Relaxed point defects in PS2BrZn4 (I-4)

Each is one defect in a periodic cell, named by the atoms that it adds and removes. Nearby atoms may have rearranged, and its site needn't be the most stable one. Unless it was free, the lattice is the bulk crystal's, which may come from another functional.

One Br vacancy (Br5P6S12Zn24, charge +1), relaxed in r2SCAN:
47
Lattice="2.7735 -8.3206 -5.5255 2.7735 8.3206 -5.5255 8.3206 -2.7735 5.5255" pbc="T T T"
Br 5.547 -2.79 -8.289
S 8.315 -0.01 -8.289
Zn 3.975 -4.305 -6.755
Zn 7.108 -1.301 -6.758
Zn 3.837 1.097 -6.595
S 5.562 -5.543 -5.534
P 2.801 -2.792 -5.511
P 8.328 -2.778 -5.523
P 13.841 -2.752 -5.513
S 5.546 -0.024 -5.53
S 11.071 0.006 -5.535
P 2.796 2.798 -5.547
P 8.311 2.758 -5.547
Zn 4.445 -7.253 -4.469
Zn 6.826 -3.979 -4.298
Zn 12.381 -4.013 -4.285
Zn 4.275 -1.564 -4.273
Zn 9.823 -1.571 -4.3
Zn 6.788 1.572 -4.323
Zn 4.305 3.976 -4.307
Br 8.324 -5.552 -2.772
S 5.562 -2.767 -2.754
S 11.093 -2.799 -2.765
Br 2.766 0.007 -2.777
Br 8.328 0.013 -2.79
S 5.564 2.778 -2.767
Zn 6.763 -7.035 -1.269
Zn 9.894 -9.552 -1.219
Zn 9.879 -4.073 -1.218
Zn 1.197 -1.463 -1.243
Zn 6.797 -1.474 -1.234
Zn 4.362 1.51 -1.235
Zn 9.871 1.501 -1.241
Zn 6.765 4.033 -1.204
Zn 4.475 -3.866 -1.058
S 8.325 -2.783 -0.006
S 2.755 -2.747 -0.008
P 5.556 0.001 -0.005
S 8.338 2.772 -0.003
Zn 9.421 -6.608 1.058
Zn 7.022 -4.317 1.224
Zn 4.065 -1.209 1.233
Zn 9.586 -1.193 1.191
Zn 7.073 1.207 1.199
S 8.328 -0.004 2.75
S 8.312 -5.538 2.758
Br 5.549 -2.761 2.766

One Br vacancy (Br5P6S12Zn24, charge -1), relaxed in r2SCAN:
47
Lattice="2.7735 -8.3206 -5.5255 2.7735 8.3206 -5.5255 8.3206 -2.7735 5.5255" pbc="T T T"
Br 5.517 -2.805 -8.316
S 8.204 0.109 -8.27
Zn 4.279 1.797 -7.448
Zn 3.983 -4.293 -6.735
Zn 7.097 -1.208 -6.698
S 5.482 0.089 -5.657
P 2.894 2.732 -5.708
P 8.278 -2.793 -5.543
P 13.851 -2.745 -5.5
S 11.108 -0.041 -5.511
P 8.321 2.774 -5.495
S 5.447 -5.595 -5.43
P 2.737 -2.93 -5.387
Zn 12.288 -3.958 -4.356
Zn 4.293 -1.536 -4.446
Zn 6.754 -4.002 -4.332
Zn 9.854 -1.658 -4.338
Zn 6.74 1.551 -4.346
Zn 4.249 3.957 -4.344
Zn 3.821 -6.857 -4.007
Br 8.33 -5.558 -2.756
S 5.544 -2.73 -2.78
Br 2.769 0.006 -2.774
Br 8.299 -0.001 -2.787
S 5.486 2.744 -2.757
Br 8.291 5.532 -2.794
S 11.122 -2.786 -2.734
Zn 9.876 -9.598 -1.256
Zn 6.718 4.031 -1.255
Zn 6.769 -7.07 -1.184
Zn 1.179 -1.489 -1.206
Zn 6.784 -1.482 -1.229
Zn 4.269 1.508 -1.153
Zn 9.943 1.555 -1.194
Zn 9.973 -4.098 -1.123
Zn 4.464 -3.896 -1.102
S 8.334 -2.8 -0.012
S 2.77 -2.746 0.02
P 5.533 -0.006 0.017
S 8.293 2.755 -0.036
Zn 9.691 -1.209 1.091
Zn 7.166 -4.438 1.232
Zn 3.931 -1.089 1.242
Zn 7.064 1.184 1.224
Zn 9.987 -7.312 1.616
S 8.389 -0.038 2.703
S 8.453 -5.63 2.759

One Br vacancy (Br5P6S12Zn24, charge -2, atomic moments summing to 0.6 μB), relaxed in r2SCAN:
47
Lattice="2.7735 -8.3206 -5.5255 2.7735 8.3206 -5.5255 8.3206 -2.7735 5.5255" pbc="T T T"
Br 5.5 -2.783 -8.268
S 8.311 -0.01 -8.268
Zn 4.042 2.151 -7.552
Zn 3.979 -4.292 -6.696
Zn 7.095 -1.217 -6.677
P 8.337 -2.776 -5.551
S 5.502 0.001 -5.556
P 2.841 2.797 -5.613
P 8.258 2.762 -5.584
S 5.554 -5.566 -5.512
S 11.125 -0.022 -5.485
P 2.712 -2.916 -5.366
P 2.845 -8.161 -5.344
Zn 6.818 -3.972 -4.352
Zn 4.36 -1.637 -4.4
Zn 6.786 1.494 -4.359
Zn 4.321 4.022 -4.376
Zn 12.343 -3.864 -4.278
Zn 9.855 -1.619 -4.305
Zn 4.079 -6.735 -3.879
S 5.509 -2.894 -2.778
Br 2.768 0.021 -2.771
S 5.545 2.763 -2.787
Br 8.347 -5.574 -2.749
S 11.129 -2.701 -2.681
Br 8.307 -0.016 -2.732
Zn 4.277 -4.866 -1.98
Zn 6.751 4.049 -1.271
Zn 9.937 -9.57 -1.177
Zn 6.673 -1.597 -1.232
Zn 4.329 1.503 -1.22
Zn 6.733 -7.155 -1.113
Zn 9.988 -4.072 -1.117
Zn 9.924 1.638 -1.116
Zn 1.187 -1.439 -1.05
S 2.783 -2.79 -0.064
S 8.33 -2.786 -0.018
P 5.543 -0.021 -0.005
S 8.295 2.838 0.046
Zn 9.662 -1.208 1.139
Zn 7.043 -4.383 1.161
Zn 3.938 -1.199 1.152
Zn 7.049 1.194 1.224
Zn 9.79 -7.091 1.664
S 8.367 -0.019 2.732
S 8.32 -5.45 2.824
Br 5.575 -2.768 2.767

One S vacancy (Br6P6S11Zn24, charge +2), relaxed in r2SCAN:
47
Lattice="2.7735 -8.3206 -5.5255 2.7735 8.3206 -5.5255 8.3206 -2.7735 5.5255" pbc="T T T"
Br 5.541 -2.766 -8.322
Zn 7.44 -1.631 -7.17
Zn 3.626 1.639 -7.157
Zn 4.011 -4.32 -6.746
S 5.541 -5.567 -5.526
P 2.782 2.79 -5.462
P 8.257 -2.762 -5.45
Zn 4.27 -7.149 -4.375
Zn 12.364 -3.955 -4.363
Zn 9.816 -1.53 -4.37
Zn 6.762 -4.036 -4.287
Zn 4.349 3.99 -4.34
Zn 3.905 -1.936 -3.918
Zn 7.2 1.93 -3.849
S 5.579 -8.297 -2.826
Br 2.771 -5.555 -2.791
Br 8.301 -5.543 -2.754
S 11.048 -2.793 -2.828
Br 2.799 -0.004 -2.767
Br 8.306 5.521 -2.767
S 5.566 -2.815 -2.702
Br 8.347 0.004 -2.724
S 5.519 2.835 -2.69
Zn 9.899 -9.598 -1.269
Zn 6.778 -7.104 -1.219
Zn 4.326 -4.05 -1.151
Zn 9.846 -4.001 -1.236
Zn 1.192 -1.528 -1.24
Zn 6.758 -1.495 -1.181
Zn 4.349 1.498 -1.176
Zn 9.925 1.572 -1.148
Zn 6.754 4.077 -1.121
P 11.078 -5.55 -0.098
S 8.331 -8.345 -0.034
P 5.579 -5.572 -0.033
S 2.782 -2.758 -0.007
S 8.327 -2.758 -0.004
P 5.586 0.026 0.01
S 8.315 2.788 0.021
Zn 9.546 -6.733 1.142
Zn 7.081 -4.333 1.193
Zn 4.097 -1.21 1.18
Zn 9.559 -1.211 1.214
Zn 7.069 1.222 1.253
S 8.322 -5.567 2.74
S 8.342 0.005 2.76
P 8.318 -2.784 5.475

One S vacancy (Br6P6S11Zn24, charge -2), relaxed in r2SCAN:
47
Lattice="2.7735 -8.3206 -5.5255 2.7735 8.3206 -5.5255 8.3206 -2.7735 5.5255" pbc="T T T"
Br 5.606 -2.859 -8.288
S 8.315 -0.022 -8.303
Br 5.518 2.779 -8.303
Zn 4.016 -4.3 -6.719
Zn 7.063 -1.264 -6.741
Zn 3.911 1.247 -6.706
S 5.524 0.017 -5.56
S 5.575 -5.546 -5.514
P 2.786 -2.78 -5.521
P 8.34 -2.706 -5.516
P 8.296 2.741 -5.511
P 2.789 8.301 -5.514
Zn 6.774 -3.905 -4.359
Zn 4.579 3.551 -4.358
Zn 4.313 -7.098 -4.34
Zn 12.406 -4.026 -4.268
Zn 4.261 -1.5 -4.315
Zn 9.808 -1.516 -4.268
Zn 6.386 2.034 -4.347
Br 8.32 -5.552 -2.77
S 11.084 -2.788 -2.77
S 5.544 -2.731 -2.769
Br 2.797 0.034 -2.77
Br 8.266 0.07 -2.779
Br 8.276 5.491 -2.753
Zn 9.861 -9.656 -1.234
Zn 6.719 -7.074 -1.213
Zn 9.884 -4.073 -1.233
Zn 4.387 -4.006 -1.197
Zn 1.247 -1.496 -1.243
Zn 6.79 -1.469 -1.231
Zn 9.826 1.52 -1.218
Zn 4.905 1.903 -1.178
Zn 6.38 3.732 -1.081
S 8.327 -8.323 -0.018
S 2.755 -2.792 -0.037
S 8.325 -2.793 -0.017
P 5.539 -0.016 -0.005
P 11.044 0.032 -0.012
S 8.342 2.774 0.081
Zn 9.573 -6.745 1.211
Zn 7.015 -4.332 1.202
Zn 4.024 -1.246 1.172
Zn 9.615 -1.243 1.225
Zn 7.11 1.127 1.202
S 8.304 -5.536 2.756
S 8.339 -0.049 2.8

One S vacancy (Br6P6S11Zn24, charge -1, atomic moments summing to 0.6 μB), relaxed in r2SCAN:
47
Lattice="2.7735 -8.3206 -5.5255 2.7735 8.3206 -5.5255 8.3206 -2.7735 5.5255" pbc="T T T"
Br 5.603 -2.838 -8.316
S 8.303 0.001 -8.294
Zn 4.023 -4.273 -6.748
Zn 7.07 -1.267 -6.738
Zn 3.939 1.223 -6.734
S 5.6 -5.552 -5.572
P 8.317 -2.78 -5.554
P 2.785 -2.78 -5.524
S 5.537 0.027 -5.504
P 2.787 2.769 -5.504
P 8.261 2.771 -5.462
S 5.548 5.527 -5.511
P 2.777 8.308 -5.531
Zn 4.317 -7.105 -4.367
Zn 12.383 -4.016 -4.303
Zn 6.777 -3.95 -4.329
Zn 9.821 -1.577 -4.325
Zn 4.254 -1.526 -4.289
Zn 6.428 1.953 -4.259
Zn 4.571 3.645 -4.308
Br 2.767 -5.549 -2.782
S 11.079 -2.806 -2.777
S 5.558 -2.748 -2.758
Br 8.296 0.033 -2.779
S 11.081 2.77 -2.761
Br 8.254 5.539 -2.761
Br 8.289 -5.559 -2.74
Br 2.803 0.022 -2.738
Zn 4.793 1.885 -1.287
Zn 9.86 -9.628 -1.237
Zn 6.682 -7.07 -1.169
Zn 9.868 -4.065 -1.218
Zn 4.375 -4.006 -1.205
Zn 1.224 -1.528 -1.215
Zn 6.785 -1.455 -1.222
Zn 9.879 1.494 -1.196
Zn 6.456 3.748 -1.194
S 8.312 -8.324 -0.013
S 8.314 -2.778 0.004
P 5.543 0.057 -0.041
S 8.322 2.763 0.014
Zn 9.576 -6.751 1.211
Zn 7.01 -4.308 1.24
Zn 4.033 -1.174 1.173
Zn 9.621 -1.245 1.245
Zn 7.104 1.155 1.213
S 8.337 -0.028 2.786

One P vacancy (Br6P5S12Zn24, charge +3), relaxed in r2SCAN:
47
Lattice="2.7735 -8.3206 -5.5255 2.7735 8.3206 -5.5255 8.3206 -2.7735 5.5255" pbc="T T T"
Br 5.54 -2.727 -8.329
S 8.323 -0.033 -8.261
Br 5.532 2.724 -8.319
Zn 3.927 -4.268 -6.701
Zn 7.081 -1.234 -6.673
Zn 4.005 1.219 -6.661
S 5.558 -5.512 -5.578
P 8.307 -2.772 -5.545
S 5.553 -0.003 -5.471
S 11.08 -0.035 -5.479
P 2.787 2.754 -5.522
P 8.321 2.75 -5.491
S 5.574 5.523 -5.468
Zn 6.833 -3.946 -4.295
Zn 4.306 -1.584 -4.305
Zn 9.766 -1.608 -4.284
Zn 6.826 1.552 -4.261
Zn 4.282 3.922 -4.298
Zn 11.924 -4.464 -3.867
Zn 4.713 -6.611 -3.839
Br 8.321 -5.567 -2.769
S 5.537 -2.79 -2.76
Br 8.345 -0.008 -2.764
S 5.554 2.778 -2.755
S 11.065 2.756 -2.789
S 11.104 -2.737 -2.747
Br 2.711 0.011 -2.7
Zn 9.41 -9.16 -1.708
Zn 1.708 -1.956 -1.684
Zn 6.761 -1.492 -1.27
Zn 6.76 -7.052 -1.172
Zn 4.421 -4.025 -1.166
Zn 9.847 -4.016 -1.209
Zn 9.91 1.44 -1.237
Zn 4.4 1.521 -1.2
Zn 6.717 4.055 -1.224
S 8.326 2.759 -0.085
P 11.083 -5.501 -0.001
S 8.298 -2.761 -0.032
P 5.567 -0.011 -0.012
Zn 9.577 -6.738 1.148
Zn 7.088 -4.329 1.142
Zn 9.573 -1.24 1.146
Zn 4.035 -1.156 1.181
Zn 7.057 1.218 1.171
S 8.375 0.014 2.728
Br 5.589 -2.773 2.783

One P vacancy (Br6P5S12Zn24, charge -3), relaxed in r2SCAN:
47
Lattice="2.7735 -8.3206 -5.5255 2.7735 8.3206 -5.5255 8.3206 -2.7735 5.5255" pbc="T T T"
S 8.204 0.041 -8.355
Br 5.574 -2.815 -8.258
Br 5.483 2.837 -8.255
Zn 7.147 -1.281 -6.786
Zn 3.957 1.295 -6.781
Zn 3.998 -4.332 -6.738
S 5.656 -5.507 -5.569
P 2.783 -2.787 -5.522
P 8.393 -2.744 -5.532
S 5.554 -0.005 -5.546
S 5.577 5.436 -5.456
S 11.024 0.159 -5.427
Zn 12.527 -3.642 -5.151
Zn 4.086 -7.412 -5.105
Zn 6.868 -3.958 -4.343
Zn 4.279 -1.551 -4.314
Zn 9.986 -1.615 -4.332
Zn 6.849 1.539 -4.341
Zn 4.253 3.94 -4.26
Br 8.327 -5.562 -2.761
S 5.557 -2.796 -2.773
S 11.225 -2.822 -2.809
Br 2.828 0.02 -2.826
Br 8.299 -0.036 -2.761
S 5.576 2.711 -2.784
Br 8.282 5.513 -2.789
Zn 6.66 -7.11 -1.257
Zn 9.987 -4.008 -1.26
Zn 4.293 -4.086 -1.248
Zn 6.744 -1.528 -1.202
Zn 4.363 1.473 -1.233
Zn 9.934 1.621 -1.177
Zn 6.764 4.017 -1.245
Zn 0.943 -1.396 -0.474
Zn 10.146 -9.613 -0.424
P 5.564 -5.535 -0.021
S 8.344 -2.793 -0.028
P 5.509 -0.054 0.03
P 11.06 0.003 0.002
S 8.224 2.684 -0.019
Zn 3.95 -1.227 1.249
Zn 7.089 1.08 1.242
Zn 9.519 -6.606 1.306
Zn 7.041 -4.335 1.254
Zn 9.55 -1.179 1.253
S 8.351 -5.367 2.868
S 8.279 -0.103 2.853

One P vacancy (Br6P5S12Zn24, charge +1), relaxed in r2SCAN:
47
Lattice="2.7735 -8.3206 -5.5255 2.7735 8.3206 -5.5255 8.3206 -2.7735 5.5255" pbc="T T T"
Br 5.487 -2.688 -8.376
S 8.284 -0.052 -8.286
Zn 3.898 -4.267 -6.795
Zn 6.993 -1.33 -6.747
Zn 3.884 1.218 -6.721
S 5.553 -5.506 -5.577
P 8.331 -2.749 -5.551
S 11.101 -0.061 -5.539
S 5.503 0.004 -5.523
P 8.331 2.724 -5.527
S 5.545 5.538 -5.47
Zn 12.389 -3.538 -4.83
Zn 6.847 -3.931 -4.307
Zn 4.287 -1.591 -4.328
Zn 9.79 -1.538 -4.269
Zn 6.778 1.568 -4.312
Zn 4.174 4.001 -4.222
Zn 4.638 -6.686 -3.924
S 11.156 -2.774 -2.854
Br 2.774 -5.552 -2.79
Br 8.3 -5.554 -2.764
S 5.539 -2.772 -2.753
Br 8.296 0.021 -2.76
S 11.013 2.744 -2.782
S 5.52 2.776 -2.766
Br 8.293 5.504 -2.805
Br 2.727 -0.018 -2.683
Zn 1.547 -1.874 -1.577
Zn 9.93 -4.01 -1.299
Zn 6.772 -7.124 -1.192
Zn 4.397 -4.034 -1.17
Zn 6.775 -1.489 -1.231
Zn 4.417 1.521 -1.17
Zn 9.822 1.502 -1.151
Zn 6.749 4.004 -1.201
Zn 9.936 -9.991 -0.908
P 11.071 -5.525 -0.016
S 8.34 -2.772 -0.044
P 5.61 0.016 0.041
P 11.058 -0.009 0.031
S 8.34 2.818 0.06
Zn 9.499 -6.741 1.098
Zn 7.037 -4.289 1.152
Zn 4.088 -1.181 1.222
Zn 9.5 -1.174 1.235
Zn 7.12 1.17 1.342
S 8.26 -0.198 2.934

One P vacancy (Br6P5S12Zn24, charge -1), relaxed in r2SCAN:
47
Lattice="2.7735 -8.3206 -5.5255 2.7735 8.3206 -5.5255 8.3206 -2.7735 5.5255" pbc="T T T"
Br 5.515 -2.751 -8.329
Br 5.508 2.773 -8.325
Zn 7.105 -1.329 -6.818
Zn 3.984 1.325 -6.762
Zn 3.933 -4.349 -6.74
S 5.563 -5.569 -5.563
S 5.578 0.007 -5.573
P 2.782 -2.781 -5.522
P 8.343 -2.768 -5.516
S 5.541 5.468 -5.522
S 11.078 0.123 -5.414
Zn 4.527 -7.637 -4.936
Zn 12.11 -3.479 -4.873
Zn 4.338 -1.574 -4.369
Zn 6.811 -3.988 -4.324
Zn 9.81 -1.498 -4.271
Zn 6.828 1.569 -4.333
Zn 4.237 3.992 -4.247
Br 2.885 0.019 -2.87
S 5.515 -8.336 -2.812
Br 8.345 -5.565 -2.767
S 5.548 -2.795 -2.766
S 11.124 -2.746 -2.781
S 5.573 2.763 -2.767
Br 8.262 5.503 -2.829
Br 8.312 0.038 -2.738
Zn 4.306 -4.105 -1.251
Zn 6.732 -7.085 -1.247
Zn 9.948 -4.018 -1.231
Zn 6.749 -1.529 -1.213
Zn 4.385 1.5 -1.236
Zn 6.758 3.996 -1.188
Zn 9.956 1.617 -1.148
Zn 1.326 -1.145 -0.93
Zn 9.761 -9.929 -0.83
P 5.583 -5.548 -0.004
S 8.336 -2.78 -0.01
P 5.551 -0.023 0.024
P 11.062 0.008 0.038
S 8.311 2.748 0.077
Zn 7.08 -4.344 1.245
Zn 4.019 -1.272 1.208
Zn 9.542 -1.191 1.265
Zn 7.074 1.084 1.339
Zn 9.581 -6.619 1.365
S 8.387 -5.295 2.958
S 8.23 -0.241 2.956

One P vacancy (Br6P5S12Zn24, charge +2, atomic moments summing to 0.4 μB), relaxed in r2SCAN:
47
Lattice="2.7735 -8.3206 -5.5255 2.7735 8.3206 -5.5255 8.3206 -2.7735 5.5255" pbc="T T T"
Br 5.493 -2.681 -8.384
S 8.312 -0.045 -8.276
Br 5.535 2.747 -8.317
Zn 3.928 -4.257 -6.748
Zn 7.035 -1.283 -6.722
Zn 3.953 1.225 -6.685
S 5.56 -5.508 -5.577
P 8.312 -2.76 -5.55
S 5.529 -0.002 -5.496
S 11.068 -0.037 -5.487
P 8.323 2.748 -5.505
S 5.561 5.526 -5.461
Zn 12.255 -3.957 -4.389
Zn 6.839 -3.94 -4.294
Zn 4.293 -1.584 -4.306
Zn 9.752 -1.566 -4.259
Zn 6.789 1.572 -4.29
Zn 4.215 3.964 -4.258
Zn 4.651 -6.673 -3.909
Br 8.316 -5.573 -2.768
S 5.538 -2.783 -2.755
S 11.123 -2.741 -2.795
Br 8.294 0.007 -2.759
S 5.521 2.774 -2.759
S 11.052 2.758 -2.785
Br 8.332 5.522 -2.754
Br 2.714 -0.005 -2.694
Zn 1.601 -1.885 -1.59
Zn 9.689 -9.591 -1.282
Zn 9.903 -4.035 -1.268
Zn 6.764 -7.07 -1.192
Zn 4.397 -4.034 -1.177
Zn 6.767 -1.51 -1.236
Zn 4.401 1.51 -1.184
Zn 9.869 1.466 -1.224
Zn 6.718 4.021 -1.212
P 11.086 -5.518 -0.002
S 8.335 -2.781 -0.043
P 5.597 0.001 0.013
P 11.077 -0.009 0.013
S 8.32 2.762 -0.037
Zn 9.553 -6.736 1.139
Zn 7.074 -4.314 1.148
Zn 4.067 -1.167 1.196
Zn 9.542 -1.216 1.189
Zn 7.095 1.187 1.265
S 8.321 -0.097 2.837

One P vacancy (Br6P5S12Zn24, charge -2, atomic moments summing to 0.5 μB), relaxed in r2SCAN:
47
Lattice="2.7735 -8.3206 -5.5255 2.7735 8.3206 -5.5255 8.3206 -2.7735 5.5255" pbc="T T T"
Br 5.542 -2.784 -8.313
Br 5.506 2.802 -8.297
Zn 7.137 -1.288 -6.808
Zn 3.969 1.284 -6.799
Zn 3.983 -4.308 -6.747
S 5.633 -5.51 -5.577
S 5.565 -0.002 -5.564
P 2.782 -2.771 -5.518
P 8.369 -2.754 -5.537
S 5.514 5.488 -5.497
Zn 4.288 -7.431 -4.982
Zn 12.301 -3.643 -5.038
Zn 6.851 -3.954 -4.318
Zn 9.92 -1.564 -4.332
Zn 4.296 -1.545 -4.329
Zn 6.839 1.553 -4.348
Zn 4.255 3.953 -4.281
S 5.477 -8.283 -2.828
Br 8.345 -5.559 -2.766
S 5.553 -2.782 -2.761
S 11.192 -2.811 -2.838
Br 2.84 0.014 -2.816
Br 8.307 -0.016 -2.765
S 5.574 2.729 -2.788
Br 8.263 5.511 -2.806
Zn 9.977 -4.002 -1.256
Zn 6.723 -7.094 -1.245
Zn 4.282 -4.067 -1.229
Zn 6.753 -1.53 -1.185
Zn 4.38 1.478 -1.243
Zn 9.912 1.564 -1.199
Zn 6.751 4.006 -1.236
Zn 10.105 -9.818 -0.577
Zn 0.948 -1.215 -0.624
P 5.57 -5.536 -0.019
S 8.35 -2.79 -0.01
P 5.529 -0.038 0.038
P 11.067 -0.015 -0.002
S 8.245 2.679 0.009
S 8.32 -8.189 0.105
Zn 3.977 -1.253 1.231
Zn 9.552 -6.604 1.346
Zn 7.043 -4.332 1.26
Zn 9.575 -1.197 1.272
Zn 7.076 1.064 1.319
S 8.342 -5.337 2.925
S 8.281 -0.178 2.921

One P vacancy (Br6P5S12Zn24, charge -4, atomic moments summing to 0.5 μB), relaxed in r2SCAN:
47
Lattice="2.7735 -8.3206 -5.5255 2.7735 8.3206 -5.5255 8.3206 -2.7735 5.5255" pbc="T T T"
S 8.198 0.032 -8.334
Br 5.466 2.849 -8.251
Br 5.611 -2.846 -8.172
Zn 3.935 -4.372 -6.726
Zn 7.187 -1.281 -6.734
Zn 3.93 1.35 -6.736
Zn 3.644 6.821 -5.837
S 5.618 -5.523 -5.562
P 2.789 -2.783 -5.525
P 8.431 -2.752 -5.498
S 5.564 0.015 -5.546
S 5.548 5.427 -5.424
Zn 4.079 -7.432 -5.2
Zn 12.415 -3.698 -5.248
Zn 10.515 -2.029 -4.744
Zn 6.878 -3.959 -4.329
Zn 4.289 -1.532 -4.343
Zn 6.921 1.454 -4.267
Zn 4.244 3.91 -4.202
Br 2.828 0.063 -2.86
S 5.523 -2.802 -2.783
Br 8.243 -0.081 -2.776
S 5.562 2.654 -2.791
Br 8.237 5.473 -2.833
Br 8.296 -5.556 -2.746
S 11.269 -2.848 -2.688
Zn 6.752 -1.458 -1.292
Zn 6.657 3.983 -1.268
Zn 6.66 -7.12 -1.247
Zn 4.279 -4.086 -1.244
Zn 9.974 -3.971 -1.205
Zn 4.337 1.456 -1.227
Zn 10.231 2.126 -0.806
Zn 10.112 -9.596 -0.414
S 8.31 -2.752 -0.056
P 5.532 -5.553 -0.024
P 5.469 -0.081 0.022
P 11.033 0.105 -0.011
S 8.099 2.674 -0.02
S 8.277 -8.124 0.085
Zn 7.03 -4.331 1.196
Zn 9.524 -1.12 1.187
Zn 7.037 1.056 1.235
Zn 9.518 -6.575 1.288
Zn 3.916 -1.222 1.252
S 8.392 -5.273 2.77
S 8.243 -0.125 2.83

One Zn vacancy (Br6P6S12Zn23, charge -2), relaxed in r2SCAN:
47
Lattice="2.7735 -8.3206 -5.5255 2.7735 8.3206 -5.5255 8.3206 -2.7735 5.5255" pbc="T T T"
Br 5.552 -2.804 -8.296
Br 5.512 2.793 -8.278
Zn 7.211 -1.256 -6.782
Zn 4.024 1.293 -6.786
Zn 4.032 -4.33 -6.709
S 5.543 -5.559 -5.528
P 2.783 -2.786 -5.536
P 8.355 -2.778 -5.512
S 5.564 -0.011 -5.539
P 2.938 -8.2 -5.328
Zn 6.762 -3.998 -4.419
Zn 12.396 -3.908 -4.444
Zn 4.281 -1.559 -4.322
Zn 9.888 -1.578 -4.323
Zn 6.81 1.581 -4.344
Zn 4.275 3.997 -4.315
S 5.493 -8.276 -2.77
Br 8.331 -5.556 -2.768
S 5.545 -2.795 -2.785
S 11.113 -2.792 -2.764
Br 2.777 0.002 -2.794
Br 8.314 -0.01 -2.769
S 5.559 2.767 -2.781
Zn 4.288 -4.089 -1.263
Zn 6.713 -7.147 -1.231
Zn 9.899 -4.059 -1.239
Zn 6.717 -1.532 -1.222
Zn 9.892 1.516 -1.216
Zn 4.316 1.571 -1.173
Zn 6.774 4.049 -1.249
Zn 9.985 -9.659 -1.11
Zn 1.075 -1.453 -1.121
S 8.343 -8.318 0.01
P 5.566 -5.552 -0.028
S 2.763 -2.778 -0.025
S 8.317 -2.786 -0.02
P 5.529 -0.005 -0.013
P 11.094 -0.012 -0.008
S 8.309 2.755 -0.004
Zn 7.046 -4.35 1.22
Zn 9.579 -1.209 1.219
Zn 3.919 -1.106 1.216
Zn 7.043 1.179 1.23
Zn 9.632 -6.781 1.26
Br 5.55 -2.787 2.736
S 8.324 -5.542 2.766
S 8.315 -0.023 2.768

One Zn vacancy (Br6P6S12Zn23, charge -1, atomic moments summing to 0.5 μB), relaxed in r2SCAN:
47
Lattice="2.7735 -8.3206 -5.5255 2.7735 8.3206 -5.5255 8.3206 -2.7735 5.5255" pbc="T T T"
Br 5.551 -2.766 -8.307
Br 5.518 2.758 -8.305
Zn 7.226 -1.242 -6.772
Zn 4.038 1.302 -6.762
Zn 4.044 -4.308 -6.692
S 5.509 -5.598 -5.53
P 2.782 -2.777 -5.533
P 8.322 -2.789 -5.497
S 5.574 -0.011 -5.533
S 11.089 0.016 -5.501
P 2.779 2.766 -5.52
Zn 6.74 -4.036 -4.404
Zn 12.341 -4.022 -4.269
Zn 4.3 -1.569 -4.329
Zn 9.845 -1.584 -4.306
Zn 6.812 1.576 -4.327
Zn 4.29 3.988 -4.316
S 5.455 -8.265 -2.803
Br 8.337 -5.564 -2.767
S 5.545 -2.801 -2.781
Br 2.772 -0.002 -2.778
Br 8.336 0.001 -2.757
S 5.57 2.786 -2.772
S 11.11 -2.777 -2.744
Zn 6.687 -7.117 -1.266
Zn 4.308 -4.099 -1.264
Zn 9.901 -9.502 -1.183
Zn 9.881 -4.054 -1.219
Zn 1.314 -1.517 -1.214
Zn 6.723 -1.525 -1.233
Zn 9.912 1.52 -1.209
Zn 4.327 1.587 -1.172
Zn 6.767 4.064 -1.227
P 11.009 5.455 -0.09
P 5.564 -5.554 -0.01
S 2.818 -2.772 0.023
S 8.311 -2.774 -0.011
P 5.541 0.008 -0.022
S 8.317 2.764 -0.007
Zn 7.056 -4.349 1.221
Zn 9.57 -1.205 1.211
Zn 7.046 1.195 1.216
Zn 9.643 -6.777 1.265
Zn 3.973 -1.075 1.255
S 8.347 -5.526 2.78
Br 5.587 -2.761 2.778
S 8.335 0.015 2.767

One interstitial Br atom (Br7P6S12Zn24, charge +1), loosely relaxed in r2SCAN:
49
Lattice="2.7735 -8.3206 -5.5255 2.7735 8.3206 -5.5255 8.3206 -2.7735 5.5255" pbc="T T T"
Br 5.522 -2.594 -8.197
Zn 4.21 0.276 -6.926
Zn 7.266 -1.254 -6.765
Zn 4.003 -4.299 -6.727
Br 3.952 2.679 -6.75
S 5.658 -5.562 -5.668
P 2.807 -2.73 -5.566
P 8.376 -2.762 -5.527
S 5.71 -0.144 -5.38
Zn 12.349 -3.998 -4.474
Zn 4.429 -7.168 -4.443
Zn 6.828 -3.983 -4.38
Zn 9.857 -1.484 -4.371
Zn 6.832 1.671 -4.373
Zn 4.315 -1.676 -4.224
Zn 4.261 4.25 -4.115
Br 3.283 -5.333 -3.207
S 10.983 -2.946 -2.898
S 5.623 -8.331 -2.811
Br 8.301 -5.578 -2.799
S 5.68 -2.772 -2.75
Br 2.809 0.001 -2.828
Br 8.417 0.035 -2.763
S 5.563 2.827 -2.843
Zn 6.805 -7.07 -1.253
Zn 9.803 -4.131 -1.266
Zn 4.422 -4.038 -1.258
Zn 4.444 1.507 -1.306
Zn 9.698 1.704 -1.251
Zn 6.742 4.124 -1.317
Zn 9.926 -9.595 -1.241
Zn 1.237 -1.533 -1.246
Zn 6.861 -1.47 -1.248
P 5.599 -0.002 -0.06
S 8.389 -8.308 -0.027
P 5.61 -5.554 -0.049
S 2.808 -2.776 -0.031
S 8.354 -2.796 -0.018
P 0.051 -0.011 -0.049
S 8.173 2.846 -0.031
P 10.773 0.431 0.37
Zn 4.084 -1.204 1.145
Zn 9.611 -6.711 1.168
Zn 7.068 -4.35 1.216
Zn 7.041 1.202 1.216
Zn 9.545 -1.308 1.265
Br 5.587 -2.761 2.708
S 8.333 -5.558 2.752
S 8.335 0.02 2.754
